Relaxed structures: Pm-3m LaB6(111) on P-3m1 BaMg2As2(0001)

4 cells of LaB6(111) on 7 of BaMg2As2(0001), with [01-1] along [5-4-10]; the film is strained by +0.8% and +0.8% in the plane and −0.4% along its normal. The learned potential PET-MAD placed the film on the substrate, for up to three pairs of terminations. DFT then relaxed up to 6 Å on each side of the interface, with the rest of the substrate held and the rest of the film rigid, and the same atoms of each slab alone.

The interface (42 As, 120 B, 21 Ba, 20 La and 42 Mg atoms), relaxed in r2SCAN+rVV10:
245
Lattice="-2.234 11.6083 0 -8.9361 -7.7389 0 0 0 48" pbc="T T F"
Mg -8.941 -2.578 7.346
Mg -4.473 -2.578 7.346
Mg -6.707 1.292 7.346
Mg -2.239 1.292 7.346
Mg -8.941 5.161 7.346
Mg -4.473 5.161 7.346
Mg -2.239 9.03 7.346
As -8.939 -5.159 7.923
As -6.705 -1.289 7.923
As -2.237 -1.289 7.923
As -8.939 2.58 7.923
As -4.471 2.58 7.923
As -6.705 6.449 7.923
As -2.237 6.449 7.923
Ba -8.934 -7.734 10.12
Ba -6.7 -3.865 10.12
Ba -8.934 0.005 10.12
Ba -4.466 0.005 10.12
Ba -6.7 3.874 10.12
Ba -2.232 3.874 10.12
Ba -4.466 7.744 10.12
As -8.936 -2.58 12.226
As -4.468 -2.58 12.226
As -6.702 1.29 12.226
As -2.234 1.29 12.226
As -8.936 5.159 12.226
As -4.468 5.159 12.226
As -2.234 9.029 12.226
Mg -8.936 -5.159 13.025
Mg -6.702 -1.29 13.025
Mg -2.234 -1.29 13.025
Mg -8.936 2.58 13.025
Mg -4.468 2.58 13.025
Mg -6.702 6.449 13.025
Mg -2.234 6.449 13.025
Mg -8.936 -2.58 14.922
Mg -4.468 -2.58 14.922
Mg -6.702 1.29 14.922
Mg -2.234 1.29 14.922
Mg -8.936 5.159 14.922
Mg -4.468 5.159 14.922
Mg -2.234 9.029 14.922
As -8.936 -5.159 15.72
As -6.702 -1.29 15.72
As -2.234 -1.29 15.72
As -8.936 2.58 15.72
As -4.468 2.58 15.72
As -6.702 6.449 15.72
As -2.234 6.449 15.72
Ba -6.702 -3.869 17.838
Ba -8.936 0 17.838
Ba -4.468 0 17.838
Ba 0 0 17.838
Ba -6.702 3.869 17.838
Ba -2.234 3.869 17.838
Ba -4.468 7.739 17.838
As -8.936 -2.58 19.955
As -4.468 -2.58 19.955
As -6.702 1.29 19.955
As -2.234 1.29 19.955
As -8.936 5.159 19.955
As -4.468 5.159 19.955
As -2.234 9.029 19.955
Mg -8.936 -5.159 20.753
Mg -6.702 -1.29 20.753
Mg -2.234 -1.29 20.753
Mg -8.936 2.58 20.753
Mg -4.468 2.58 20.753
Mg -6.702 6.449 20.753
Mg -2.234 6.449 20.753
Mg -8.936 -2.58 22.651
Mg -4.468 -2.58 22.651
Mg -6.702 1.29 22.651
Mg -2.234 1.29 22.651
Mg -8.936 5.159 22.651
Mg -4.468 5.159 22.651
Mg -2.234 9.029 22.651
As -8.936 -5.159 23.449
As -6.702 -1.29 23.449
As -2.234 -1.29 23.449
As -8.936 2.58 23.449
As -4.468 2.58 23.449
As -6.702 6.449 23.449
As -2.234 6.449 23.449
Ba -4.471 -0.051 25.47
Ba -11.13 3.889 25.47
Ba -2.275 3.895 25.473
Ba -6.663 -3.812 25.607
Ba -6.777 3.875 25.608
Ba -4.441 7.67 25.605
Ba -8.936 -0.002 25.687
As -2.239 1.287 27.322
As -4.214 -2.514 27.72
As -4.538 4.897 27.721
As -9.131 5.346 27.715
As -8.774 -2.403 27.907
As -6.95 1.343 27.919
As -2.171 8.792 27.886
Mg -9.283 -4.944 28.304
Mg -1.871 -1.107 28.298
Mg -4.492 2.168 28.302
Mg -6.706 6.446 28.366
Mg -6.396 -1.293 28.556
Mg -9.116 2.843 28.552
Mg -2.389 6.178 28.56
B -9.068 -3.034 30.183
B -6.25 1.392 30.172
B -2.554 9.358 30.17
B -4.643 0.822 30.465
B -1.419 3.59 30.466
B -2.872 11.03 30.467
B -5.835 -0.234 30.588
B -10.294 2.79 30.59
B -1.748 5.15 30.594
B -7.014 5.559 30.656
B -5.785 6.61 30.662
B -7.312 7.147 30.662
La -8.93 -0.003 30.778
La -7.673 -5.914 30.937
La -3.519 -1.996 30.937
La -4.444 4.042 30.942
B -7.723 -2.78 31.218
B -7.138 2.431 31.214
B -3.009 8.064 31.206
B -6.069 -3.331 31.301
B -6.387 -1.602 31.31
B -1.594 0.493 31.279
B -3.236 1.118 31.276
B -1.878 2.226 31.27
B -8.834 2.998 31.315
B -7.491 4.132 31.292
B -2.653 6.318 31.311
B -4.313 6.911 31.298
B -7.092 -3.552 32.715
B -7.423 -1.819 32.717
B -2.574 0.32 32.736
B -1.231 1.475 32.735
B -2.899 2.06 32.735
B -8.117 2.211 32.714
B -6.785 3.365 32.715
B -2.328 7.337 32.714
B -3.991 7.913 32.712
B -5.754 -2.401 32.772
B -8.448 3.951 32.768
B -3.665 6.178 32.767
La -5.577 0.637 33.257
La -1.121 4.506 33.256
La -2.23 10.327 33.253
La -6.701 6.453 33.363
B -8.819 -6.021 33.699
B -7.492 -4.855 33.689
B -4.382 -2.132 33.715
B -3.036 -0.966 33.702
B -8.285 -0.781 33.692
B -9.936 -0.173 33.691
B -8.585 0.947 33.69
B -3.779 3.109 33.7
B -5.456 3.675 33.689
B -4.12 4.856 33.713
B -9.365 5.005 33.713
B -4.92 8.911 33.689
B -8.154 -6.77 35.142
B -6.812 -5.611 35.139
B -8.483 -5.035 35.139
B -3.682 -2.899 35.139
B -2.348 -1.742 35.138
B -4.017 -1.159 35.145
B -9.276 -0.962 35.133
B -7.927 0.185 35.133
B -9.598 0.779 35.133
B -4.796 2.91 35.138
B -3.459 4.061 35.145
B -5.135 4.643 35.141
La -6.699 -2.578 35.625
La -2.231 1.292 35.625
La -7.816 3.227 35.625
La -3.348 7.096 35.625
B -9.375 -3.989 36.099
B -9.722 -2.255 36.099
B -4.907 -0.119 36.099
B -6.583 0.447 36.099
B -5.254 1.614 36.099
B -10.492 1.816 36.099
B -10.839 3.549 36.099
B -2.115 4.316 36.099
B -6.024 5.685 36.099
B -7.7 6.251 36.099
B -6.371 7.418 36.099
B -3.232 10.121 36.099
B -5.136 -4.385 37.541
B -9.05 -3.028 37.543
B -0.668 -0.516 37.541
B -5.918 -0.317 37.542
B -4.582 0.842 37.543
B -6.253 1.419 37.541
B -10.167 2.776 37.543
B -1.45 3.552 37.542
B -1.785 5.288 37.541
B -7.035 5.487 37.542
B -5.699 6.646 37.543
B -2.567 9.356 37.542
La -7.809 -5.804 37.946
La -3.341 -1.934 37.946
La -8.926 0 37.946
La -4.458 3.87 37.946
B -6.042 -3.337 38.508
B -7.69 -2.766 38.511
B -6.37 -1.626 38.51
B -1.574 0.533 38.508
B -3.222 1.103 38.511
B -1.902 2.243 38.51
B -7.159 2.468 38.508
B -8.807 3.038 38.511
B -7.487 4.178 38.51
B -2.691 6.337 38.508
B -4.339 6.908 38.511
B -3.019 8.047 38.51
B -7.027 -3.521 39.99
B -5.717 -2.385 39.989
B -7.355 -1.822 39.994
B -2.559 0.348 39.99
B -1.249 1.484 39.989
B -2.886 2.047 39.994
B -8.144 2.283 39.99
B -6.834 3.419 39.989
B -8.472 3.982 39.994
B -3.676 6.153 39.99
B -2.366 7.288 39.989
B -4.004 7.851 39.994
La -5.586 0.64 40.3
La -1.118 4.509 40.3
La -6.703 6.444 40.3
La -2.235 10.313 40.3
B -8.733 -5.978 40.699
B -7.508 -4.919 40.704
B -4.265 -2.108 40.699
B -3.04 -1.05 40.704
B -8.323 -0.702 40.703
B -9.85 -0.173 40.699
B -8.625 0.885 40.704
B -3.855 3.167 40.703
B -5.382 3.696 40.699
B -4.157 4.755 40.704
B -9.44 5.102 40.703
B -4.972 8.971 40.703

The strained slab of Pm-3m LaB6(111) alone (120 B and 20 La atoms), relaxed in r2SCAN+rVV10:
140
Lattice="-2.234 11.6083 0 -8.9361 -7.7389 0 0 0 24" pbc="T T F"
B -9.142 -3.077 6.911
B -5.899 -0.266 6.902
B -4.674 0.793 6.911
B -6.206 1.324 6.912
B -10.259 2.727 6.911
B -1.431 3.603 6.902
B -1.738 5.194 6.912
B -7.016 5.538 6.902
B -5.791 6.596 6.911
B -7.323 7.129 6.912
B -2.549 9.407 6.902
B -2.855 10.998 6.912
La -7.823 -5.819 7.339
La -3.354 -1.949 7.339
La -8.94 -0.014 7.339
La -4.471 3.855 7.339
B -6.38 -1.653 7.647
B -1.912 2.216 7.647
B -7.497 4.151 7.647
B -3.029 8.02 7.647
B -6.045 -3.368 7.66
B -7.702 -2.795 7.658
B -1.577 0.502 7.66
B -3.234 1.075 7.658
B -7.162 2.436 7.66
B -8.819 3.009 7.658
B -2.694 6.306 7.66
B -4.351 6.879 7.658
B -7.04 -3.563 9.117
B -5.709 -2.405 9.116
B -7.374 -1.829 9.115
B -2.572 0.307 9.117
B -1.24 1.465 9.116
B -2.906 2.04 9.115
B -8.157 2.242 9.117
B -6.825 3.4 9.117
B -8.491 3.975 9.115
B -3.689 6.111 9.117
B -2.358 7.269 9.116
B -4.023 7.845 9.115
La -5.588 0.623 9.696
La -1.119 4.493 9.696
La -6.704 6.428 9.696
La -2.236 10.298 9.696
B -8.831 -6.012 10.084
B -7.488 -4.857 10.084
B -4.362 -2.143 10.084
B -3.02 -0.987 10.084
B -8.271 -0.791 10.083
B -9.948 -0.208 10.084
B -8.605 0.947 10.084
B -3.803 3.078 10.083
B -5.479 3.661 10.084
B -4.137 4.817 10.085
B -9.387 5.013 10.083
B -4.92 8.882 10.083
B -8.159 -6.781 11.523
B -6.82 -5.629 11.526
B -8.488 -5.046 11.527
B -3.691 -2.911 11.523
B -2.352 -1.76 11.526
B -4.02 -1.176 11.527
B -9.276 -0.977 11.523
B -7.937 0.175 11.526
B -9.605 0.759 11.527
B -4.808 2.893 11.523
B -3.469 4.044 11.526
B -5.137 4.628 11.528
La -6.705 -2.593 12.012
La -2.237 1.277 12.012
La -7.822 3.212 12.012
La -3.354 7.081 12.012
B -9.381 -4.004 12.486
B -9.728 -2.27 12.486
B -4.913 -0.134 12.486
B -6.589 0.432 12.486
B -5.26 1.599 12.486
B -10.498 1.801 12.486
B -10.845 3.534 12.486
B -2.121 4.301 12.486
B -6.03 5.67 12.486
B -7.706 6.236 12.486
B -6.377 7.404 12.486
B -3.238 10.106 12.486
B -5.142 -4.4 13.928
B -9.056 -3.043 13.93
B -0.674 -0.531 13.928
B -5.924 -0.332 13.929
B -4.588 0.826 13.93
B -6.259 1.404 13.928
B -10.173 2.761 13.93
B -1.456 3.537 13.929
B -1.791 5.273 13.928
B -7.041 5.472 13.929
B -5.705 6.631 13.93
B -2.573 9.341 13.929
La -7.815 -5.819 14.333
La -3.347 -1.949 14.333
La -8.932 -0.015 14.333
La -4.464 3.855 14.333
B -6.048 -3.352 14.895
B -7.696 -2.781 14.898
B -6.376 -1.641 14.897
B -1.58 0.518 14.895
B -3.228 1.088 14.898
B -1.908 2.228 14.897
B -7.165 2.453 14.895
B -8.813 3.023 14.898
B -7.493 4.163 14.897
B -2.697 6.322 14.895
B -4.345 6.893 14.898
B -3.025 8.032 14.897
B -7.033 -3.536 16.377
B -5.723 -2.4 16.376
B -7.361 -1.837 16.381
B -2.565 0.333 16.377
B -1.255 1.469 16.376
B -2.893 2.032 16.381
B -8.15 2.268 16.377
B -6.84 3.404 16.376
B -8.478 3.967 16.381
B -3.682 6.138 16.377
B -2.372 7.273 16.376
B -4.01 7.836 16.381
La -5.592 0.625 16.687
La -1.124 4.494 16.687
La -6.709 6.429 16.687
La -2.241 10.298 16.687
B -8.739 -5.992 17.086
B -7.514 -4.934 17.091
B -4.271 -2.123 17.086
B -3.046 -1.065 17.091
B -8.329 -0.718 17.09
B -9.856 -0.188 17.086
B -8.631 0.87 17.091
B -3.861 3.152 17.09
B -5.388 3.681 17.086
B -4.163 4.74 17.091
B -9.446 5.087 17.09
B -4.978 8.956 17.09
